Relaxed point defects in Pd2InAl (P63/mmc)

Each is one defect in a periodic cell, named by the atoms that it adds and removes. Nearby atoms may have rearranged, and its site needn't be the most stable one. Unless it was free, the lattice is the bulk crystal's, which may come from another functional.

One interstitial H atom (Al8HIn8Pd16), relaxed in r2SCAN with the lattice free:
33
Lattice="8.4508 0.0121 0 4.2149 -7.3246 0 0 0 -8.7887" pbc="T T T"
Al 10.562 -3.689 -8.777
Al 4.236 -0.021 -8.777
Pd 6.34 -6.134 -8.018
Pd 10.555 -6.123 -8.032
Pd 4.231 -2.472 -8.028
Pd 8.457 -2.467 -8.018
In 4.206 -5.073 -6.57
In 8.439 -4.901 -6.57
H 5.05 -2.945 -6.57
In 2.094 -1.238 -6.57
In 6.471 -1.15 -6.57
Pd 6.34 -6.134 -5.122
Pd 10.555 -6.123 -5.109
Pd 4.231 -2.472 -5.113
Pd 8.457 -2.467 -5.122
Al 10.562 -3.689 -4.364
Al 4.236 -0.021 -4.364
Al 6.356 -3.698 -4.31
Al 8.472 -0.029 -4.302
Pd 4.228 -4.917 -3.616
Pd 8.457 -4.911 -3.611
Pd 2.14 -1.265 -3.623
Pd 6.347 -1.246 -3.616
In 6.346 -6.145 -2.176
In 10.568 -6.13 -2.176
In 4.242 -2.478 -2.176
In 8.47 -2.467 -2.176
Pd 4.228 -4.917 -0.736
Pd 8.457 -4.911 -0.741
Pd 2.14 -1.265 -0.73
Pd 6.347 -1.246 -0.736
Al 6.356 -3.698 -0.042
Al 8.472 -0.029 -0.05
